Relaxed structures from a DFT study of TiCl4 adsorbed on GaN(10-10), with one OH on each top Ga and one H on each top N

They can include metastable forms and reference structures, such as a clean host or a free molecule. Learned potentials proposed many of the starting structures, and made any amorphous part.

A slab (Cl4Ga48H24N48O12Ti), relaxed in r2SCAN+rVV10 with the first 66 atoms held:
137
Lattice="10.8451 0 0 -4.9375 9.0948 0 0 0 35" pbc="T T F"
H 3.904 1.335 5
H 6.695 2.85 5.001
H -1.358 4.366 5.001
H 1.434 5.881 5.001
H 4.227 7.397 5
H -3.826 8.913 5
O 1.875 0.175 5.474
O 4.667 1.692 5.474
O 7.458 3.207 5.474
O -0.595 4.723 5.474
O 2.197 6.238 5.474
O 4.99 7.754 5.474
H 8.355 1.286 6.27
H 0.302 2.801 6.27
H 3.094 4.317 6.27
H 5.886 5.833 6.27
H -2.167 7.349 6.27
H 0.626 8.865 6.27
Ga 1.416 0.73 7.147
Ga 4.208 2.245 7.147
Ga 7 3.761 7.147
Ga -1.053 5.277 7.147
Ga 1.739 6.793 7.147
Ga 4.531 8.308 7.147
N 8.535 0.926 7.213
N 0.482 2.442 7.213
N 3.275 3.957 7.213
N 6.067 5.473 7.213
N -1.986 6.989 7.213
N 0.806 8.505 7.213
Ga 6.812 0.773 8.089
N 3.098 0.956 8.089
Ga -1.241 2.288 8.089
N 5.89 2.471 8.09
Ga 1.551 3.804 8.089
N -2.163 3.987 8.09
Ga 4.343 5.32 8.089
N 0.629 5.503 8.089
Ga -3.71 6.836 8.089
N 3.421 7.019 8.089
Ga -0.918 8.352 8.089
N -4.632 8.535 8.089
Ga 0.002 0.001 9.917
N 7.124 0.199 9.915
Ga 2.794 1.516 9.917
N -0.929 1.715 9.915
Ga 5.586 3.032 9.918
N 1.863 3.231 9.915
Ga -2.467 4.548 9.918
N 4.656 4.747 9.915
Ga 0.325 6.064 9.917
N -3.397 6.262 9.915
Ga 3.117 7.58 9.917
N -0.605 7.778 9.915
Ga 5.424 0.001 10.837
N 1.702 0.199 10.839
Ga 8.216 1.518 10.838
N 4.494 1.715 10.839
Ga 0.163 3.033 10.837
N 7.285 3.231 10.84
Ga 2.955 4.549 10.837
N -0.767 4.746 10.839
Ga 5.747 6.064 10.838
N 2.025 6.262 10.839
Ga -2.306 7.58 10.837
N 4.817 7.778 10.839
Ga 1.397 0.759 12.671
N 8.519 0.957 12.675
Ga 4.19 2.272 12.671
N 0.469 2.472 12.664
Ga 6.984 3.788 12.672
N 3.262 3.987 12.664
Ga -1.071 5.307 12.67
N 6.051 5.502 12.665
Ga 1.72 6.824 12.674
N -2.002 7.018 12.664
Ga 4.512 8.34 12.674
N 0.792 8.537 12.675
Ga 6.821 0.756 13.606
N 3.096 0.955 13.59
Ga -1.228 2.277 13.589
N 5.891 2.469 13.589
Ga 1.559 3.792 13.578
N -2.16 3.989 13.591
Ga 4.35 5.309 13.575
N 0.629 5.504 13.595
Ga -3.703 6.824 13.578
N 3.42 7.023 13.604
Ga -0.914 8.335 13.589
N -4.632 8.536 13.596
Ga -0.001 0.02 15.426
Ga 2.786 1.531 15.416
N -0.911 1.719 15.414
Ga 5.583 3.037 15.415
N 1.873 3.235 15.401
Ga -2.475 4.563 15.416
N 4.658 4.741 15.404
Ga 0.31 6.077 15.425
N 7.439 6.257 15.401
Ga 3.107 7.599 15.437
N -0.619 7.765 15.413
N 7.125 0.198 15.452
N 1.725 0.168 16.297
N 4.506 1.684 16.27
N 7.304 3.204 16.271
Ga 2.968 4.539 16.305
N -0.754 4.71 16.297
Ga 5.748 6.049 16.305
N 2.033 6.231 16.296
N 4.838 7.754 16.297
Ga 8.248 1.508 16.369
Ga 0.192 3.008 16.36
Ga -2.3 7.543 16.36
Ga 0.477 9.064 16.369
H 1.55 0.524 17.242
H 4.386 2.006 17.237
H 7.1 3.481 17.237
H -0.957 5.051 17.242
H 1.883 6.545 17.262
H 4.657 8.049 17.264
O 8.862 1.068 18.017
O 0.856 2.556 17.998
O 3.405 3.936 18.007
O 6.019 5.354 18.007
O -2.281 6.744 18
O 0.512 8.298 18.012
H 2.63 3.484 18.396
H 6.819 5.761 18.397
H 0.175 2.263 18.616
H -1.659 7.153 18.613
H 8.226 1.175 18.733
H 0.777 8.88 18.732
Cl 5.849 2.544 19.186
Cl 3.616 6.67 19.279
Ti 4.71 4.646 19.546
Cl 3.266 3.772 20.988
Cl 6.232 5.375 20.988

A slab (Cl4Ga48H24N48O12Ti), relaxed in r2SCAN+rVV10 with the first 66 atoms held:
137
Lattice="10.8451 0 0 -4.9375 9.0948 0 0 0 35" pbc="T T F"
H 3.904 1.335 5
H 6.695 2.85 5.001
H -1.358 4.366 5.001
H 1.434 5.881 5.001
H 4.227 7.397 5
H -3.826 8.913 5
O 1.875 0.175 5.474
O 4.667 1.692 5.474
O 7.458 3.207 5.474
O -0.595 4.723 5.474
O 2.197 6.238 5.474
O 4.99 7.754 5.474
H 8.355 1.286 6.27
H 0.302 2.801 6.27
H 3.094 4.317 6.27
H 5.886 5.833 6.27
H -2.167 7.349 6.27
H 0.626 8.865 6.27
Ga 1.416 0.73 7.147
Ga 4.208 2.245 7.147
Ga 7 3.761 7.147
Ga -1.053 5.277 7.147
Ga 1.739 6.793 7.147
Ga 4.531 8.308 7.147
N 8.535 0.926 7.213
N 0.482 2.442 7.213
N 3.275 3.957 7.213
N 6.067 5.473 7.213
N -1.986 6.989 7.213
N 0.806 8.505 7.213
Ga 6.812 0.773 8.089
N 3.098 0.956 8.089
Ga -1.241 2.288 8.089
N 5.89 2.471 8.09
Ga 1.551 3.804 8.089
N -2.163 3.987 8.09
Ga 4.343 5.32 8.089
N 0.629 5.503 8.089
Ga -3.71 6.836 8.089
N 3.421 7.019 8.089
Ga -0.918 8.352 8.089
N -4.632 8.535 8.089
Ga 0.002 0.001 9.917
N 7.124 0.199 9.915
Ga 2.794 1.516 9.917
N -0.929 1.715 9.915
Ga 5.586 3.032 9.918
N 1.863 3.231 9.915
Ga -2.467 4.548 9.918
N 4.656 4.747 9.915
Ga 0.325 6.064 9.917
N -3.397 6.262 9.915
Ga 3.117 7.58 9.917
N -0.605 7.778 9.915
Ga 5.424 0.001 10.837
N 1.702 0.199 10.839
Ga 8.216 1.518 10.838
N 4.494 1.715 10.839
Ga 0.163 3.033 10.837
N 7.285 3.231 10.84
Ga 2.955 4.549 10.837
N -0.767 4.746 10.839
Ga 5.747 6.064 10.838
N 2.025 6.262 10.839
Ga -2.306 7.58 10.837
N 4.817 7.778 10.839
Ga 1.397 0.759 12.671
N 8.515 0.954 12.665
Ga 4.189 2.274 12.673
N 0.467 2.471 12.663
Ga 6.982 3.789 12.672
N 3.26 3.99 12.678
Ga -1.071 5.306 12.67
N 6.052 5.502 12.668
Ga 1.721 6.82 12.675
N -2 7.019 12.663
Ga 4.511 8.339 12.672
N 0.791 8.533 12.666
Ga 6.817 0.756 13.59
N 3.097 0.957 13.594
Ga 9.609 2.274 13.58
N 5.889 2.474 13.598
Ga 1.55 3.787 13.588
N -2.165 3.989 13.59
Ga 4.356 5.311 13.588
N 0.627 5.502 13.593
Ga -3.699 6.825 13.575
N 3.424 7.019 13.599
Ga -0.909 8.338 13.583
N -4.631 8.534 13.592
Ga -0.004 0.028 15.419
N 7.117 0.193 15.414
Ga 2.788 1.53 15.424
N -0.929 1.712 15.389
Ga 5.586 3.034 15.428
N 1.855 3.221 15.419
Ga -2.469 4.558 15.418
N 4.678 4.75 15.44
Ga 0.314 6.073 15.427
N -3.392 6.264 15.403
Ga 3.105 7.6 15.43
N -0.606 7.772 15.405
N 1.722 0.17 16.292
N 4.513 1.683 16.291
N 7.309 3.197 16.289
Ga 2.952 4.534 16.304
N -0.752 4.705 16.289
Ga 5.764 6.077 16.308
N 2.04 6.231 16.276
Ga -2.28 7.57 16.328
N 4.838 7.757 16.297
Ga 8.242 1.475 16.351
Ga 0.163 2.989 16.381
Ga 0.503 9.059 16.37
H 1.509 0.519 17.236
H 4.332 2 17.248
H -0.901 5.032 17.249
H 1.862 6.521 17.247
H 7.156 3.485 17.258
H 4.618 8.072 17.251
O 8.407 0.785 18.006
O 0.278 2.105 17.961
O 3.355 3.851 17.959
O 6.461 5.614 18.027
O -2.189 6.822 18.002
O 0.523 8.33 18.016
H 7.343 6.094 18.252
H 9.166 1.169 18.468
H -1.497 7.167 18.583
H 1.243 8.614 18.594
H 0.584 2.646 18.703
H 5.966 5.319 18.848
Cl 0.789 5.066 19.25
Cl 3.513 6.757 19.285
Ti 3.066 4.477 19.556
Cl 5.26 4.292 20.388
Cl 2.425 2.734 20.824

A slab (Cl4Ga48H24N48O12Ti), relaxed in r2SCAN+rVV10 with the first 66 atoms held:
137
Lattice="10.8451 0 0 -4.9375 9.0948 0 0 0 35" pbc="T T F"
H 3.904 1.335 5
H 6.695 2.85 5.001
H -1.358 4.366 5.001
H 1.434 5.881 5.001
H 4.227 7.397 5
H -3.826 8.913 5
O 1.875 0.175 5.474
O 4.667 1.692 5.474
O 7.458 3.207 5.474
O -0.595 4.723 5.474
O 2.197 6.238 5.474
O 4.99 7.754 5.474
H 8.355 1.286 6.27
H 0.302 2.801 6.27
H 3.094 4.317 6.27
H 5.886 5.833 6.27
H -2.167 7.349 6.27
H 0.626 8.865 6.27
Ga 1.416 0.73 7.147
Ga 4.208 2.245 7.147
Ga 7 3.761 7.147
Ga -1.053 5.277 7.147
Ga 1.739 6.793 7.147
Ga 4.531 8.308 7.147
N 8.535 0.926 7.213
N 0.482 2.442 7.213
N 3.275 3.957 7.213
N 6.067 5.473 7.213
N -1.986 6.989 7.213
N 0.806 8.505 7.213
Ga 6.812 0.773 8.089
N 3.098 0.956 8.089
Ga -1.241 2.288 8.089
N 5.89 2.471 8.09
Ga 1.551 3.804 8.089
N -2.163 3.987 8.09
Ga 4.343 5.32 8.089
N 0.629 5.503 8.089
Ga -3.71 6.836 8.089
N 3.421 7.019 8.089
Ga -0.918 8.352 8.089
N -4.632 8.535 8.089
Ga 0.002 0.001 9.917
N 7.124 0.199 9.915
Ga 2.794 1.516 9.917
N -0.929 1.715 9.915
Ga 5.586 3.032 9.918
N 1.863 3.231 9.915
Ga -2.467 4.548 9.918
N 4.656 4.747 9.915
Ga 0.325 6.064 9.917
N -3.397 6.262 9.915
Ga 3.117 7.58 9.917
N -0.605 7.778 9.915
Ga 5.424 0.001 10.837
N 1.702 0.199 10.839
Ga 8.216 1.518 10.838
N 4.494 1.715 10.839
Ga 0.163 3.033 10.837
N 7.285 3.231 10.84
Ga 2.955 4.549 10.837
N -0.767 4.746 10.839
Ga 5.747 6.064 10.838
N 2.025 6.262 10.839
Ga -2.306 7.58 10.837
N 4.817 7.778 10.839
Ga 1.398 0.76 12.672
N 8.52 0.958 12.678
Ga 4.187 2.275 12.667
N 0.465 2.469 12.674
Ga 6.983 3.789 12.671
N 3.26 3.989 12.668
Ga -1.068 5.307 12.668
N 6.049 5.502 12.667
Ga 1.722 6.822 12.673
N -2 7.019 12.661
Ga 4.511 8.339 12.673
N 0.795 8.535 12.666
Ga 6.817 0.755 13.593
N 3.099 0.957 13.591
Ga -1.229 2.27 13.603
N 5.887 2.468 13.585
Ga 1.56 3.79 13.586
N -2.154 3.982 13.582
Ga 4.349 5.31 13.591
N 0.632 5.502 13.592
Ga -3.704 6.829 13.575
N 3.42 7.024 13.602
Ga -0.909 8.338 13.58
N -4.637 8.542 13.597
Ga 0.005 0 15.436
N 7.128 0.194 15.434
Ga 2.792 1.531 15.419
Ga 5.564 3.055 15.403
N 1.863 3.227 15.412
Ga -2.47 4.581 15.395
N 4.646 4.75 15.42
Ga 0.322 6.079 15.419
N -3.394 6.268 15.384
Ga 3.117 7.589 15.435
N -0.595 7.774 15.395
N 9.916 1.702 15.464
N 7.29 3.234 16.233
N 1.741 0.156 16.275
Ga 8.191 1.534 16.333
N 4.518 1.687 16.293
N -0.75 4.714 16.288
N 2.041 6.233 16.302
Ga -2.278 7.534 16.334
N 4.844 7.737 16.302
Ga 0.183 3.015 16.363
Ga 2.965 4.523 16.358
Ga 5.786 6.02 16.358
Ga 0.489 9.058 16.368
H 4.319 2.036 17.237
H 7.096 3.577 17.182
H -0.968 5.071 17.227
H 1.835 6.574 17.248
H 1.569 0.407 17.251
H 4.688 8.021 17.274
O 3.11 3.776 18.019
O 6.112 5.275 17.976
O -2.084 6.791 17.977
O 0.573 8.281 18.009
O 0.575 2.489 18.085
H 1.414 2.898 18.373
H 6.832 5.723 18.446
Cl 8.18 1.191 18.494
H -1.412 7.248 18.5
H 3.686 4.268 18.618
H 1.172 8.728 18.619
H 0.359 1.188 18.657
O 0.302 0.175 18.949
Cl 3.843 7.065 19.613
Ti 5.547 8.363 20.277
Cl -3.724 7.043 21.053
Cl 9.848 0.647 21.848

A slab (Ga48H24N48O12), relaxed in r2SCAN+rVV10 with the first 66 atoms held:
132
Lattice="10.8451 0 0 -4.9375 9.0948 0 0 0 31" pbc="T T F"
H 3.904 1.335 5
H 6.695 2.85 5.001
H -1.358 4.366 5.001
H 1.434 5.881 5.001
H 4.227 7.397 5
H -3.826 8.913 5
O 1.875 0.175 5.474
O 4.667 1.692 5.474
O 7.458 3.207 5.474
O -0.595 4.723 5.474
O 2.197 6.238 5.474
O 4.99 7.754 5.474
H 8.355 1.286 6.27
H 0.302 2.801 6.27
H 3.094 4.317 6.27
H 5.886 5.833 6.27
H -2.167 7.349 6.27
H 0.626 8.865 6.27
Ga 1.416 0.73 7.147
Ga 4.208 2.245 7.147
Ga 7 3.761 7.147
Ga -1.053 5.277 7.147
Ga 1.739 6.793 7.147
Ga 4.531 8.308 7.147
N 8.535 0.926 7.213
N 0.482 2.442 7.213
N 3.275 3.957 7.213
N 6.067 5.473 7.213
N -1.986 6.989 7.213
N 0.806 8.505 7.213
Ga 6.812 0.773 8.089
N 3.098 0.956 8.089
Ga -1.241 2.288 8.089
N 5.89 2.471 8.09
Ga 1.551 3.804 8.089
N -2.163 3.987 8.09
Ga 4.343 5.32 8.089
N 0.629 5.503 8.089
Ga -3.71 6.836 8.089
N 3.421 7.019 8.089
Ga -0.918 8.352 8.089
N -4.632 8.535 8.089
Ga 0.002 0.001 9.917
N 7.124 0.199 9.915
Ga 2.794 1.516 9.917
N -0.929 1.715 9.915
Ga 5.586 3.032 9.918
N 1.863 3.231 9.915
Ga -2.467 4.548 9.918
N 4.656 4.747 9.915
Ga 0.325 6.064 9.917
N -3.397 6.262 9.915
Ga 3.117 7.58 9.917
N -0.605 7.778 9.915
Ga 5.424 0.001 10.837
N 1.702 0.199 10.839
Ga 8.216 1.518 10.838
N 4.494 1.715 10.839
Ga 0.163 3.033 10.837
N 7.285 3.231 10.84
Ga 2.955 4.549 10.837
N -0.767 4.746 10.839
Ga 5.747 6.064 10.838
N 2.025 6.262 10.839
Ga -2.306 7.58 10.837
N 4.817 7.778 10.839
Ga 1.396 0.759 12.671
N 8.524 0.96 12.671
Ga 4.19 2.276 12.67
N 0.462 2.47 12.671
Ga 6.984 3.792 12.674
N 3.262 3.989 12.663
Ga -1.074 5.304 12.673
N 6.056 5.505 12.67
Ga 1.72 6.823 12.669
N -2.006 7.016 12.669
Ga 4.514 8.34 12.671
N 0.79 8.534 12.662
Ga 6.818 0.761 13.579
N 3.099 0.954 13.587
Ga -1.233 2.274 13.608
N 5.89 2.475 13.594
Ga 1.559 3.792 13.579
N -2.164 3.989 13.608
Ga 4.354 5.306 13.582
N 0.629 5.504 13.588
Ga -3.701 6.821 13.598
N 3.423 7.017 13.587
Ga -0.91 8.336 13.58
N -4.631 8.535 13.598
Ga -0.007 0.023 15.422
N 7.114 0.197 15.393
Ga 2.782 1.533 15.41
N -0.931 1.718 15.448
Ga 5.581 3.043 15.422
N 1.872 3.234 15.394
Ga -2.471 4.556 15.438
N 4.668 4.747 15.41
Ga 0.318 6.073 15.414
N 7.444 6.256 15.439
Ga 3.102 7.601 15.407
N -0.609 7.769 15.403
N 1.717 0.169 16.293
N 4.507 1.679 16.286
N 7.3 3.196 16.317
Ga 2.973 4.517 16.337
N -0.742 4.711 16.302
N 2.046 6.231 16.284
N 4.824 7.761 16.293
Ga 0.501 9.062 16.339
Ga 8.224 1.467 16.382
Ga 0.2 2.999 16.382
Ga 5.742 6.055 16.353
Ga -2.284 7.561 16.352
H 1.521 0.552 17.227
H 4.306 2.019 17.232
H -0.912 5.073 17.246
H 1.86 6.587 17.227
H 4.601 8.154 17.218
H 7.12 3.519 17.272
O 8.504 0.739 18.016
O 0.641 2.364 18.017
O 3.227 3.843 18.013
O -1.741 7.039 18.02
O 0.929 8.482 18.013
O 5.975 5.413 18.058
H 7.679 0.362 18.36
H 1.404 2.842 18.373
H 3.989 4.26 18.435
H 0.153 8.108 18.452
H -2.452 6.731 18.59
H 5.802 6.055 18.752
